Relaxed surfaces of CdZn2O3 (Imm2)

Miller indices refer to the conventional cell with roughly a = 3.4 Å, b = 10.0 Å, c = 4.7 Å. A slab's termination, or an adsorbate's site, needn't be the most stable one. Unless it was free, the lattice is the bulk crystal's, which may come from another functional.

A (100) slab (7 Cd, 21 O and 14 Zn atoms), relaxed in r2SCAN:
42
Lattice="4.7352 0 0 0 10.0382 0 0 0 24.3047" pbc="T T F"
O 3.88 5.019 7.101
Cd 4.549 0 7.246
O 3.526 1.812 7.244
O 3.526 8.226 7.244
Zn 4.545 3.338 7.491
Zn 4.545 6.7 7.491
Cd 2.367 5.019 8.691
O 1.401 0 8.756
Zn 2.388 1.69 8.831
Zn 2.388 8.348 8.831
O 1.149 3.217 8.891
O 1.149 6.821 8.891
O 3.762 5.019 10.447
Cd 0.018 0 10.481
O 3.487 1.799 10.502
Zn 0.012 3.323 10.529
Zn 0.012 6.716 10.529
O 3.487 8.239 10.502
O 1.424 0 12.152
Zn 2.4 1.707 12.152
O 1.12 3.215 12.152
Cd 2.383 5.019 12.152
O 1.12 6.823 12.152
Zn 2.4 8.331 12.152
Cd 0.018 0 13.824
O 3.487 1.799 13.803
Zn 0.012 3.323 13.776
Zn 0.012 6.716 13.776
O 3.487 8.239 13.803
O 3.762 5.019 13.857
O 1.149 3.217 15.414
O 1.149 6.821 15.414
O 1.401 0 15.548
Zn 2.388 1.69 15.474
Zn 2.388 8.348 15.474
Cd 2.367 5.019 15.613
Zn 4.545 3.338 16.814
Zn 4.545 6.7 16.814
Cd 4.549 0 17.059
O 3.526 1.812 17.061
O 3.526 8.226 17.061
O 3.88 5.019 17.204

A (010) slab (3 Cd, 9 O and 6 Zn atoms), relaxed in r2SCAN:
18
Lattice="3.3082 0 0 0 4.7352 0 0 0 28.0403" pbc="T T F"
O 0 3.381 7.212
Zn 1.654 2.604 7.517
O 1.654 1.37 9.014
Cd 0 4.704 8.961
Zn 1.654 2.358 10.727
O 0 3.444 10.799
O 1.654 1.069 12.212
Zn 0 4.715 12.307
Cd 1.654 2.319 14.02
O 0 3.751 14.02
Zn 0 4.715 15.733
O 1.654 1.069 15.828
O 0 3.444 17.241
Zn 1.654 2.358 17.313
O 1.654 1.37 19.026
Cd 0 4.704 19.08
Zn 1.654 2.604 20.523
O 0 3.381 20.828

A (132) slab (7 Cd, 21 O and 14 Zn atoms), relaxed in r2SCAN with the first 18 atoms held:
42
Lattice="5.7908 0 0 0.0461 8.1362 0 0 0 24.6812" pbc="T T F"
O 0.915 3.393 10.528
Zn 0.978 5.371 10.647
Cd 2.966 8.102 10.641
O 5 0.68 10.665
Zn 4.882 2.659 10.681
O 2.853 5.924 10.816
O 5.761 6.089 12.196
Cd 1.975 2.661 12.31
O 4.055 3.375 12.334
Zn 3.937 5.354 12.35
Zn 5.824 8.067 12.316
O 1.862 0.483 12.485
O 4.77 0.648 13.865
Zn 4.833 2.626 13.985
Cd 1.03 5.357 13.979
O 3.11 6.071 14.003
Zn 2.992 8.05 14.018
O 0.917 3.179 14.154
O 2.822 6.193 7.256
O 4.755 0.462 7.407
Cd 5.08 2.501 7.417
O 1.088 3.513 7.354
Zn 1.219 5.344 7.604
Zn 3.056 7.999 7.597
O 1.83 0.744 8.85
Zn 1.935 2.718 8.942
Cd 3.927 5.35 8.946
O 0.166 6.146 9.018
Zn 0.064 8.107 8.976
O 3.821 3.187 9.099
O 3.801 3.346 15.528
O 2.091 0.611 15.676
Zn 1.992 2.578 15.719
Zn 3.904 5.307 15.665
Cd 0.056 8.102 15.745
O 5.755 5.917 15.831
Zn 1.25 5.131 17.041
Zn 3.162 7.847 17.08
O 2.87 6.021 17.169
Cd 4.941 2.635 17.263
O 1.135 3.302 17.325
O 4.676 0.587 17.516
